Relaxed structures: amorphous SiO2/HfO2 with an oxide layer of 75% Y and 25% V

Each slab has the added oxide between SiO2 below and HfO2 above. Learned potentials melted, quenched and relaxed it. DFT then relaxed only its middle, for up to 12 steps.

A slab (Hf24O110Si24V2Y6), relaxed in r2SCAN:
166
Lattice="10.5 0 0 0 10.5 0 0 0 29" pbc="T T F"
O 1.002 2.716 5.04
O 2.104 0.169 5.103
O 2.278 7.878 5.061
O 9.487 4.816 5.157
O 1.642 5.239 5.169
O 3.65 2.209 5.305
O 10.461 9.365 5.364
Si 0.465 4.179 5.582
Si 1.547 9.244 5.643
Si 2.14 1.703 5.655
O 4.192 6.049 5.747
O 9.032 7.354 5.748
O 7.857 9.764 5.71
O 6.905 5.936 5.805
Si 2.596 6.413 5.767
O 5.622 3.816 5.904
Si 8.516 5.862 6.018
O 6.033 1.217 6.077
Si 9.152 8.893 6.176
Si 4.952 2.414 6.253
Si 5.515 5.344 6.42
Si 6.982 0.121 6.779
O 0.287 3.91 7.172
O 1.738 9.137 7.247
O 2.01 1.713 7.291
O 2.138 6.531 7.322
O 8.753 5.523 7.582
O 6.092 9.52 7.609
O 8.085 0.843 7.762
O 4.447 2.524 7.803
O 9.304 9.105 7.811
O 5.449 5.414 8.056
Si 2.284 7.912 8.144
O 3.814 0.083 8.171
Si 3.244 1.565 8.333
Si 9.769 4.477 8.272
O 3.886 8.082 8.393
Si 4.805 9.402 8.58
Si 8.849 10.279 8.783
O 8.609 3.583 9.088
O 0.582 4.51 9.428
O 2.55 2.337 9.574
Si 4.963 5.217 9.597
O 1.524 7.835 9.562
O 6.664 1.749 9.749
O 3.376 4.785 9.726
O 10.062 0.077 9.782
O 7.698 9.78 9.791
Si 2.019 3.854 9.985
Si 7.366 3.201 10.096
O 5.255 9.927 10.095
O 6.108 4.215 10.172
Si 6.609 0.274 10.424
O 5.154 6.613 10.431
Si 1.77 8.16 11.133
O 3.377 8.462 11.38
Si 10.052 10.15 11.403
O 7.97 3.023 11.604
O 1.782 3.604 11.589
O 1.049 9.53 11.58
Si 4.607 7.367 11.76
O 7.041 0.574 11.988
O 9.772 1.146 12.017
O 2.742 1.098 12.146
O 1.422 6.94 12.105
O 9.02 9.177 12.127
Si 8.286 1.676 12.45
O 5.611 8.346 12.543
Si 1.901 2.344 12.579
O 3.888 6.294 12.718
Y 3.674 9.979 13.338
Si 2.406 6.587 13.407
Y 7.381 9.114 13.532
O 1.122 2.414 13.921
O 8.205 1.695 14.027
O 1.898 5.309 14.15
O 4.008 1.913 14.279
O 2.573 7.927 14.343
O 5.714 10.388 14.579
O 8.061 7.647 14.939
O 2.641 10.286 15.104
O 7.622 4.914 15.208
V 5.101 1.339 15.354
Y 8.369 2.953 15.729
Y 1.799 1.669 15.854
O 6.135 2.606 15.873
V 7.511 6.422 15.983
Y 1.654 5.11 16.209
Hf 1.873 8.847 16.293
O 10.428 3.565 16.403
O 5.887 6.848 16.357
O 2.908 3.383 16.543
O 0.741 7.174 16.49
O 0.477 10.351 16.474
O 4.198 0.989 16.833
O 8.544 6.191 17.393
Y 4.712 3.567 17.677
O 3.382 5.694 17.841
O 3.548 8.737 17.754
O 8.957 1.775 17.902
O 1.138 1.746 18.212
O 6.194 8.823 18.22
O 9.028 8.87 18.158
O 6.008 5.246 18.309
Hf 4.973 7.028 18.278
Hf 10.189 7.171 18.343
O 1.042 8.845 18.338
Hf 10.192 0.043 18.428
O 6.069 1.709 18.352
Hf 10.342 3.356 18.412
O 0.725 5.237 18.38
Hf 5.052 10.448 18.442
O 8.674 3.76 19.428
O 3.412 3.484 19.503
O 3.475 0.138 19.662
Hf 7.516 1.888 19.679
Hf 7.392 5.33 19.747
Hf 2.363 5.374 19.657
Hf 7.634 8.8 19.713
Hf 2.406 8.766 19.765
O 8.677 0.143 19.883
Hf 2.317 1.842 19.851
O 8.732 6.965 19.859
O 3.553 7.094 19.912
O 1.013 7.077 20.131
O 6.184 7.095 20.12
O 0.943 0.078 20.196
O 0.944 3.456 20.216
O 6.179 10.483 20.203
O 6.326 3.547 20.288
O 7.37 1.804 21.838
O 7.373 5.311 21.841
O 2.124 8.8 21.85
O 7.372 8.802 21.845
O 2.123 1.808 21.85
O 2.127 5.305 21.857
O 4.844 1.796 22.038
O 10.099 1.806 22.04
O 4.849 5.299 22.047
O 10.1 5.303 22.044
O 4.847 8.797 22.045
O 10.098 8.804 22.038
Hf 5.961 0.049 22.328
Hf 0.715 0.053 22.33
Hf 5.96 3.548 22.322
Hf 0.717 3.554 22.339
Hf 5.966 7.049 22.332
Hf 0.718 7.054 22.335
Hf 3.379 1.795 23.435
Hf 8.627 1.803 23.424
Hf 3.382 5.296 23.44
Hf 8.627 5.303 23.427
Hf 3.379 8.795 23.436
Hf 8.63 8.803 23.427
O 2.088 0.052 23.802
O 7.335 0.059 23.796
O 2.087 3.548 23.814
O 7.335 3.555 23.79
O 2.087 7.055 23.812
O 7.337 7.054 23.806
O 4.53 0.045 23.86
O 9.777 0.053 23.853
O 4.531 3.543 23.858
O 9.775 3.552 23.86
O 4.531 7.045 23.863
O 9.777 7.055 23.854

A slab (Hf24O110Si24V2Y6), relaxed in r2SCAN:
166
Lattice="10.5 0 0 0 10.5 0 0 0 30" pbc="T T F"
O 3.56 4.599 5.456
O 1.228 3.155 5.659
O 6.222 5.467 5.71
O 5.62 2.829 5.783
O 1.014 5.761 5.809
O 0.452 0.403 6.054
Si 5.069 4.354 6.103
Si 2.032 4.522 6.108
O 8.871 6.285 6.124
O 6.392 0.08 6.167
O 6.923 8.059 6.232
O 0.21 8.219 6.314
Si 7.275 6.494 6.465
Si 0.953 1.858 6.62
Si 10.4 6.647 6.61
Si 6.131 1.59 6.735
Si 7.186 9.444 7.046
Si 10.399 9.663 6.987
O 2.431 1.623 7.23
O 8.786 9.761 7.157
O 7.603 1.926 7.294
O 10.278 2.245 7.674
O 4.848 4.446 7.71
O 2.263 4.556 7.72
O 5.017 1.381 7.888
O 8.531 4.134 8.05
O 7.056 6.276 8.057
Si 8.781 2.547 8.181
O 0.083 6.417 8.221
Si 3.51 1.493 8.422
O 0.661 9.747 8.432
O 6.623 9.384 8.581
Si 3.548 4.322 8.679
Si 7.683 5.137 8.988
O 3.064 0.186 9.231
O 3.448 2.837 9.326
O 8.657 2.184 9.762
Si 10.209 6.411 9.802
O 6.629 4.342 9.906
O 3.619 5.295 9.954
O 8.72 5.832 10.017
Si 0.71 9.26 9.992
O 10.293 7.948 10.222
Si 6.34 9.154 10.168
O 6.177 7.605 10.634
O 2.18 8.956 10.622
O 4.94 9.788 10.703
Si 3.346 10.141 10.721
O 0.604 5.552 10.848
O 7.66 9.8 10.841
O 10.388 10.371 10.855
Si 8.988 2.458 11.307
O 10.476 3.09 11.519
Si 6.549 4.325 11.52
Si 3.8 4.982 11.548
Si 8.991 10.124 11.701
O 5.016 3.891 11.837
O 2.98 0.673 11.866
Si 0.796 4.452 12.029
O 7.853 3.45 12.062
O 2.425 4.344 12.146
Si 5.829 7.042 12.138
O 8.748 1.166 12.21
O 4.308 6.394 12.18
O 6.813 5.722 12.25
O 9.222 9.11 12.879
O 6.21 8.039 13.305
O 0.218 4.609 13.54
Y 1.745 0.805 13.566
O 2.163 9.17 13.656
Y 8.71 3.83 14.403
Y 8.062 8.222 14.372
O 10.294 0.909 14.456
O 2.114 6.504 14.503
O 2.495 2.832 14.63
O 8.178 6.003 14.736
V 1.936 8.125 14.925
Y 1.605 4.72 15.521
Si 9.359 0.656 15.74
O 8.301 1.905 15.698
O 0.488 8.535 15.742
O 6.921 3.945 15.762
O 2.501 0.533 15.893
O 4.858 2.144 15.91
O 8.29 9.902 15.945
V 3.171 2.117 16.037
O 4.951 5.897 16.008
O 10.068 4.272 16.186
Hf 6.952 5.869 16.239
O 6.942 7.848 16.344
O 3.01 8.52 16.287
Hf 6.628 2.344 16.929
O 10.344 0.491 17.028
O 2.485 3.024 17.288
Hf 4.025 6.956 17.269
Hf 1.411 9.834 17.254
O 2.249 5.95 17.473
O 6.065 0.518 17.711
Si 9.457 4.394 17.666
Hf 7.126 9.296 17.667
O 8.439 5.712 17.77
O 8.527 3.112 18.02
O 5.197 8.507 18.08
O 5.612 2.865 18.587
O 1.53 8.262 18.674
O 0.08 4.618 18.82
O 1.924 0.397 18.877
O 8.485 8.297 18.897
O 4.884 6.18 18.978
O 8.47 0.72 19.193
Hf 1.619 6.119 19.407
Y 1.754 2.612 19.621
Hf 5.287 0.878 19.662
Hf 8.489 6.29 19.827
O 2.722 4.601 19.944
Hf 8.499 2.626 20.02
O 6.502 9.686 19.986
Y 4.974 4.223 20.139
O 7.637 4.536 20.102
Hf 5.104 8.075 20.056
O 3.96 9.854 20.19
Hf 1.962 9.342 20.291
Hf 8.683 9.7 20.37
O 3.72 2.036 20.483
O 10.359 6.686 20.534
O 10.338 2.199 20.622
O 3.105 7.362 20.552
O 6.731 1.872 20.712
O 6.865 7.106 20.67
O 0.066 9.813 20.66
O 1.622 3.215 22.257
O 5.125 3.218 22.254
O 8.616 3.221 22.258
O 1.638 8.464 22.25
O 5.131 8.467 22.25
O 8.624 8.469 22.257
O 1.627 0.689 22.446
O 5.131 0.692 22.445
O 8.629 0.691 22.448
O 1.63 5.937 22.45
O 5.13 5.939 22.452
O 8.63 5.942 22.46
Hf 3.379 1.806 22.735
Hf 6.878 1.81 22.737
Hf 10.378 1.805 22.739
Hf 3.382 7.055 22.736
Hf 6.879 7.058 22.742
Hf 10.383 7.052 22.74
Hf 1.628 4.468 23.842
Hf 5.127 4.469 23.842
Hf 8.626 4.47 23.847
Hf 1.633 9.717 23.835
Hf 5.131 9.72 23.834
Hf 8.63 9.721 23.84
O 3.377 3.175 24.209
O 6.871 3.176 24.215
O 10.372 3.173 24.213
O 3.386 8.425 24.208
O 6.876 8.428 24.214
O 10.387 8.423 24.206
O 3.38 0.368 24.26
O 6.882 0.37 24.262
O 10.38 0.364 24.265
O 3.376 5.618 24.268
O 6.877 5.62 24.272
O 10.382 5.615 24.272

A slab (Hf24O110Si24V2Y6), relaxed in r2SCAN:
166
Lattice="10.5 0 0 0 10.5 0 0 0 29" pbc="T T F"
O 8.038 7.598 5.144
O 1.297 8.131 5.229
O 9.515 9.741 5.166
O 1.614 5.299 5.346
O 1.598 0.231 5.393
O 8.597 4.931 5.529
O 2.584 2.646 5.643
O 6.602 9.758 5.622
Si 0.568 9.525 5.726
Si 8.099 9.102 5.773
O 4.185 0.449 6.104
O 0.085 3.268 6.141
Si 8.619 6.443 6.107
Si 1.216 6.733 6.07
Si 2.69 1.112 6.226
Si 1.607 3.85 6.151
O 10.165 6.702 6.509
Si 9.147 3.828 6.605
O 7.977 2.748 6.771
Si 5.559 10.349 6.762
O 2.138 6.81 7.405
O 8.351 9.051 7.385
O 0.426 9.484 7.353
O 6.371 1.012 7.509
O 7.773 6.522 7.48
O 2.039 4.202 7.669
O 2.243 1.185 7.795
O 9.152 0.88 7.971
Si 7.746 1.691 7.966
O 5.19 9.317 7.994
O 9.245 4.48 8.113
Si 9.56 9.828 8.141
Si 2.451 5.575 8.417
O 6.657 4.666 8.74
Si 8.066 5.465 8.661
O 4.051 5.562 8.663
Si 2.735 1.393 9.303
O 4.392 1.619 9.416
O 7.19 2.114 9.437
Si 5.45 5.612 9.456
Si 5.385 8.8 9.512
O 5.879 7.217 9.551
O 9.692 9.611 9.735
O 1.998 2.715 9.825
Si 5.902 1.214 9.895
O 1.781 5.349 9.906
O 6.331 10.112 9.921
O 2.287 0.089 10.086
O 8.678 5.953 10.096
O 4.124 8.911 10.468
Si 1.441 3.944 10.714
O 10.304 3.929 10.946
O 5.328 4.894 10.946
Si 3.01 9.79 11.326
Si 9.572 10.101 11.324
Si 9.201 5.068 11.379
O 8.155 0.394 11.524
O 5.841 1.397 11.537
O 0.137 0.687 11.918
O 7.828 4.372 11.929
O 2.11 8.691 12.012
Si 6.73 0.104 12.156
O 2.103 3.59 12.159
O 3.498 0.471 12.35
Si 6.341 4.97 12.255
O 9.518 8.837 12.299
O 6.144 9.099 12.255
Y 4.059 2.546 12.622
O 9.894 5.815 12.627
O 6.466 6.526 12.617
Si 5.992 7.898 13.344
Y 0.45 2.231 13.469
O 5.773 4.056 13.468
Y 0.758 9.081 13.523
O 6.708 0.572 13.724
O 4.44 7.721 13.843
Si 10.17 5.785 14.254
O 1.011 0.519 14.481
O 8.766 2.359 14.511
O 3.283 2.618 14.592
O 0.733 4.609 14.626
O 6.826 8.166 14.644
O 0.019 7.296 14.736
V 7.745 1.045 15.014
O 8.706 5.58 15.017
Y 7.256 4.022 15.341
O 2.452 8.903 15.259
V 3.615 7.68 15.402
O 3.064 6.064 15.595
O 8.581 10.211 15.559
Y 2.694 0.716 15.744
Y 8.518 7.887 15.761
O 6.555 1.952 15.892
Hf 2.532 4.055 15.854
O 1.284 2.47 16.235
O 4.581 8.194 16.691
O 4.063 3.552 17.219
O 4.453 0.607 17.512
O 6.972 3.94 17.524
O 7.154 8.006 17.562
O 1.848 0.299 17.727
O 9.731 4.221 17.739
O 1.756 4.474 17.74
O 9.725 7.649 17.672
O 6.957 0.571 17.937
O 9.862 0.653 17.867
O 1.712 7.637 17.911
Hf 5.687 2.327 17.961
Hf 0.336 2.467 18.047
Hf 5.763 9.417 18.018
Hf 0.367 5.955 18.227
Hf 0.419 9.356 18.273
O 4.137 5.864 19.116
Hf 3.181 4.143 19.2
Hf 8.158 4.213 19.233
Hf 3.124 0.585 19.259
Hf 8.378 0.679 19.348
Hf 8.157 7.582 19.305
O 4.181 9.232 19.295
Hf 3.083 7.487 19.361
O 4.241 2.348 19.476
O 9.358 2.47 19.527
O 1.683 2.364 19.571
O 9.449 5.932 19.582
O 9.401 9.345 19.586
O 6.862 2.455 19.704
O 1.649 5.866 19.813
O 6.985 5.903 19.755
O 6.834 9.287 19.781
O 1.664 9.43 19.826
O 2.802 0.63 21.409
O 8.052 0.63 21.413
O 2.799 4.13 21.411
O 8.052 4.13 21.415
O 2.802 7.63 21.408
O 8.054 7.629 21.414
O 0.273 0.63 21.602
O 5.524 0.63 21.606
O 0.272 4.131 21.606
O 5.522 4.128 21.605
O 0.273 7.63 21.605
O 5.526 7.629 21.605
Hf 1.388 2.381 21.893
Hf 6.639 2.38 21.898
Hf 1.387 5.881 21.892
Hf 6.639 5.878 21.896
Hf 1.389 9.38 21.89
Hf 6.64 9.379 21.895
Hf 4.052 0.628 22.995
Hf 9.305 0.628 22.997
Hf 4.051 4.127 22.996
Hf 9.302 4.129 22.999
Hf 4.052 7.628 22.992
Hf 9.303 7.63 22.998
O 2.757 2.381 23.367
O 5.199 2.379 23.422
O 8.008 2.382 23.373
O 10.45 2.378 23.419
O 2.756 5.884 23.366
O 5.197 5.877 23.418
O 8.007 5.881 23.372
O 10.449 5.88 23.42
O 2.757 9.383 23.365
O 5.199 9.378 23.418
O 8.008 9.382 23.371
O 10.45 9.38 23.418

A slab (Hf24O110Si24V2Y6), relaxed in r2SCAN:
166
Lattice="10.5 0 0 0 10.5 0 0 0 29" pbc="T T F"
O 6.117 7.909 5.123
O 3.55 8.438 5.061
O 8.722 7.001 5.294
O 0.806 8.001 5.255
O 2.307 5.9 5.502
O 5.354 0.035 5.72
Si 2.321 7.546 5.683
Si 4.986 8.916 5.748
O 6.654 5.325 5.763
Si 7.18 6.887 5.853
O 6.625 2.439 6.125
Si 10.06 7.42 6.16
Si 6.469 0.862 6.645
O 7.717 10.283 6.589
O 0.992 3.598 6.696
Si 6.401 3.985 6.706
Si 1.484 5.181 6.751
O 0.138 6.085 6.92
O 9.618 8.591 7.211
O 4.889 4.062 7.276
O 7.299 7.582 7.339
O 2.421 7.739 7.298
O 4.834 8.659 7.354
Si 8.091 9.01 7.576
O 7.447 4.266 7.905
Si 1.266 2.675 8.031
O 2.571 5.163 7.977
O 0.709 1.144 8.143
Si 3.432 8.661 8.148
O 2.777 10.134 8.141
O 2.889 2.609 8.222
O 6.251 1.048 8.27
Si 3.678 4.028 8.342
Si 1.599 0.086 9.114
O 7.652 9.493 9.067
O 0.494 3.509 9.227
O 9.043 5.886 9.212
Si 7.87 4.796 9.32
Si 6.571 0.134 9.591
O 0.752 9.297 9.625
O 3.158 8.091 9.668
O 4.238 4.376 9.828
O 0.902 6.704 9.848
O 5.048 10.098 9.928
O 6.641 5.561 10.035
O 8.467 3.571 10.252
Si 1.636 8.07 10.319
Si 9.99 6.291 10.446
O 2.471 0.393 10.488
Si 10.109 3.425 10.582
Si 5.305 5.062 10.833
O 7.138 0.897 10.869
Si 3.954 10.486 11.09
O 9.261 7.453 11.305
O 10.151 4.928 11.404
O 0.028 2.19 11.452
O 4.725 6.412 11.565
O 6.688 8.206 11.657
O 5.939 4.009 11.867
O 1.559 8.075 11.911
O 4.312 1.21 12.022
O 4.121 9.097 12.042
Si 5.178 7.856 12.161
Si 8.155 8.038 12.351
Y 6.204 1.833 12.564
Y 7.917 4.561 12.848
Y 9.913 0.848 13.015
O 8.679 9.411 13.035
O 8.445 2.521 13.248
O 8.024 6.798 13.434
O 5.304 7.77 13.812
Y 1.114 7.965 13.944
O 5.912 10.331 13.941
O 1.201 10.167 14.134
O 6.365 3.46 14.289
V 4.812 9.271 14.656
O 3.104 8.134 14.891
O 4.161 5.016 15.003
O 8.788 4.955 14.965
O 9.343 0.874 15.129
O 9.629 7.965 15.085
O 3.613 0.059 15.287
Si 5.212 3.844 15.356
O 1.335 6.083 15.402
V 8.601 6.64 15.385
Y 7.971 9.797 15.373
Si 1.965 0.034 15.506
Y 8.295 2.721 15.609
O 4.454 2.503 15.829
Hf 3.284 6.486 15.949
O 7.152 7.198 15.948
O 1.678 1.562 15.963
O 6.888 1.1 16.234
O 5.58 9.215 16.203
O 10.47 3.464 16.479
O 6.158 4.375 16.57
O 1.448 9.661 16.786
Hf 5.068 0.971 16.901
Si 1.026 2.425 17.123
Hf 0.586 5.305 17.134
O 9.453 6.427 17.251
O 4.579 6.972 17.43
O 8.133 9.109 17.447
O 2.158 3.381 17.8
O 2.232 6.253 17.801
O 8.15 3.073 17.913
Hf 6.352 8.003 17.867
O 3.653 10.372 18.038
O 0.285 1.609 18.365
Hf 6.429 4.106 18.438
O 7.073 6.162 18.367
O 5.112 2.378 18.512
Hf 1.568 10.133 18.715
O 6.213 10.093 18.736
O 10.262 4.795 19.086
O 10.365 9.361 19.188
Hf 8.49 9.919 19.233
O 4.76 4.806 19.309
Hf 8.802 6.282 19.294
Hf 3.604 6.504 19.306
Hf 9.331 2.944 19.438
Hf 3.401 3.149 19.416
O 5.145 7.922 19.63
Hf 4.515 9.778 19.696
O 2.605 8.54 19.781
O 2.568 1.232 19.928
O 8.17 1.306 19.946
O 7.874 8.122 19.902
O 7.872 4.544 19.989
O 2.451 4.828 20.037
O 3.765 3.013 21.584
O 9.014 3.01 21.582
O 3.766 6.502 21.582
O 9.014 6.507 21.582
O 3.768 10.003 21.578
O 9.02 10.005 21.581
O 1.235 3.006 21.773
O 6.485 3.007 21.776
O 1.236 6.504 21.773
O 6.486 6.505 21.778
O 1.24 10.006 21.78
O 6.491 10.004 21.77
Hf 2.352 1.257 22.063
Hf 7.603 1.257 22.058
Hf 2.355 4.756 22.064
Hf 7.604 4.756 22.064
Hf 2.355 8.254 22.06
Hf 7.607 8.255 22.064
Hf 5.017 3.006 23.169
Hf 10.266 3.006 23.167
Hf 5.017 6.504 23.17
Hf 10.268 6.505 23.167
Hf 5.02 10.003 23.162
Hf 10.267 10.004 23.169
O 3.72 1.258 23.534
O 8.968 1.259 23.535
O 3.721 4.763 23.543
O 8.972 4.763 23.54
O 3.724 8.256 23.532
O 8.974 8.257 23.539
O 0.911 1.257 23.592
O 6.162 1.253 23.583
O 0.915 4.753 23.59
O 6.166 4.752 23.594
O 0.917 8.253 23.59
O 6.167 8.257 23.59

A slab (Hf24O110Si24V2Y6), relaxed in r2SCAN:
166
Lattice="10.5 0 0 0 10.5 0 0 0 30" pbc="T T F"
O 10.174 3.996 5.478
O 0.719 6.55 5.546
O 10.313 9.225 5.639
O 7.575 3.194 5.78
O 9.475 1.37 5.869
O 2.319 4.42 5.856
O 6.128 1.006 5.956
O 4.923 3.544 6.131
Si 0.816 5 6.11
Si 9.132 2.937 6.186
Si 0.765 8.012 6.249
O 2.261 8.677 6.31
O 4.152 6.164 6.399
Si 10.264 0.127 6.523
Si 6.217 2.586 6.457
O 5.412 8.695 6.533
Si 3.755 4.588 6.629
O 3.888 0.28 6.709
O 1.303 0.606 6.739
Si 5.433 10.312 6.85
Si 2.505 10.096 7.112
Si 4.936 7.294 7.275
O 0.504 5.069 7.708
O 6.242 6.45 7.722
O 9.269 3.171 7.79
O 0.287 7.834 7.794
O 9.679 10.195 7.986
O 6.409 2.52 8.082
O 8.171 8.088 8.143
O 3.454 4.271 8.193
O 6.099 10.469 8.333
Si 9.619 8.668 8.544
Si 9.75 4.507 8.576
O 4.032 7.667 8.579
O 8.523 5.543 8.702
Si 7.463 6.754 8.715
O 2.544 9.824 8.704
Si 6.594 1.3 9.143
Si 3.36 8.783 9.592
O 8.108 1.321 9.698
Si 3.855 3.86 9.738
O 3.374 2.212 10.009
O 10.204 4.074 10.041
O 9.765 8.509 10.115
O 6.95 7.025 10.236
O 5.322 4.117 10.256
O 0.256 0.976 10.42
O 4.258 9.899 10.4
O 5.784 1.448 10.543
O 2.333 8.002 10.53
O 2.716 4.617 10.678
Si 4.213 0.991 10.839
Si 9.248 1.075 10.85
Y 1.083 2.858 11.099
Y 7.122 3.526 11.432
Si 9.479 8.789 11.663
O 8.762 10.269 11.782
O 9.058 2.254 11.948
Si 7.154 6.876 11.851
Si 1.811 7.991 12.073
Si 2.488 5.138 12.269
O 7.44 5.383 12.296
O 1.502 6.42 12.342
O 8.408 7.803 12.311
O 3.807 1.068 12.36
O 0.399 8.752 12.38
O 5.839 7.448 12.654
O 3.908 5.665 12.829
O 1.787 3.859 12.909
O 2.907 8.702 12.952
O 6.94 2.804 13.397
Si 4.849 6.667 13.678
Y 8.21 1.058 13.803
Y 3.911 10.184 13.989
O 6.08 0.193 14.508
O 10.194 0.513 14.596
O 5.604 5.645 14.734
O 4.234 7.6 14.859
O 2.401 1.002 15.071
Y 6.845 3.949 15.198
Si 0.957 0.403 15.534
O 4.978 2.405 15.726
O 8.633 5.321 15.741
Si 6.071 1.187 15.799
O 7.551 1.868 15.849
O 1.405 9.348 16.015
Y 2.921 2.803 16.546
Hf 4.613 6.286 16.462
O 3.318 4.808 16.642
O 0.038 7.279 16.806
V 9.747 5.716 16.877
O 0.74 1.117 16.994
O 0.387 4.506 17.017
O 5.699 0.354 17.137
O 2.889 7.504 17.245
O 6.045 4.762 17.27
V 1.441 8.245 17.331
O 5.76 7.692 17.39
O 9.175 5.64 18.578
O 4.141 2.533 18.674
O 1.644 2.837 18.676
O 9.245 9.962 18.699
Hf 0.077 0.908 18.818
O 1.37 9.179 18.843
O 9.544 2.653 18.95
O 3.995 9.647 18.884
Hf 5.303 0.777 18.96
Hf 5.507 4.147 19.006
O 4.522 6.038 19.097
Hf 0.429 4.372 19.187
O 1.425 6.165 19.229
Hf 5.321 8.033 19.162
O 6.616 2.268 19.376
O 6.429 9.881 19.834
O 7.052 7.533 20.06
O 1.49 0.849 20.347
Hf 2.788 2.563 20.341
O 7.039 4.563 20.264
Hf 8.309 9.429 20.31
Hf 8.22 2.735 20.412
Hf 2.946 5.893 20.402
Hf 8.358 6.119 20.391
Hf 2.712 9.701 20.37
O 4.045 0.833 20.839
O 1.685 4.211 20.795
O 4.192 4.174 20.815
O 3.731 7.849 20.816
O 9.092 0.846 20.88
O 9.521 4.369 20.886
O 9.461 7.803 20.909
O 2.924 2.572 22.524
O 8.175 2.574 22.529
O 2.916 6.058 22.527
O 8.166 6.058 22.529
O 2.923 9.562 22.526
O 8.175 9.562 22.527
O 0.199 2.564 22.719
O 5.45 2.567 22.722
O 0.193 6.06 22.724
O 5.442 6.066 22.728
O 0.199 9.558 22.716
O 5.445 9.563 22.723
Hf 4.334 0.816 23.011
Hf 9.585 0.811 23.009
Hf 4.329 4.314 23.014
Hf 9.575 4.311 23.015
Hf 4.329 7.813 23.015
Hf 9.581 7.809 23.012
Hf 1.666 2.563 24.107
Hf 6.917 2.566 24.112
Hf 1.661 6.058 24.111
Hf 6.912 6.064 24.115
Hf 1.665 9.559 24.107
Hf 6.915 9.563 24.109
O 0.518 0.809 24.534
O 2.957 0.815 24.476
O 5.769 0.815 24.537
O 8.208 0.815 24.476
O 0.511 4.31 24.541
O 2.953 4.312 24.485
O 5.761 4.314 24.543
O 8.203 4.314 24.49
O 0.514 7.812 24.539
O 2.953 7.811 24.482
O 5.764 7.818 24.544
O 8.205 7.811 24.48
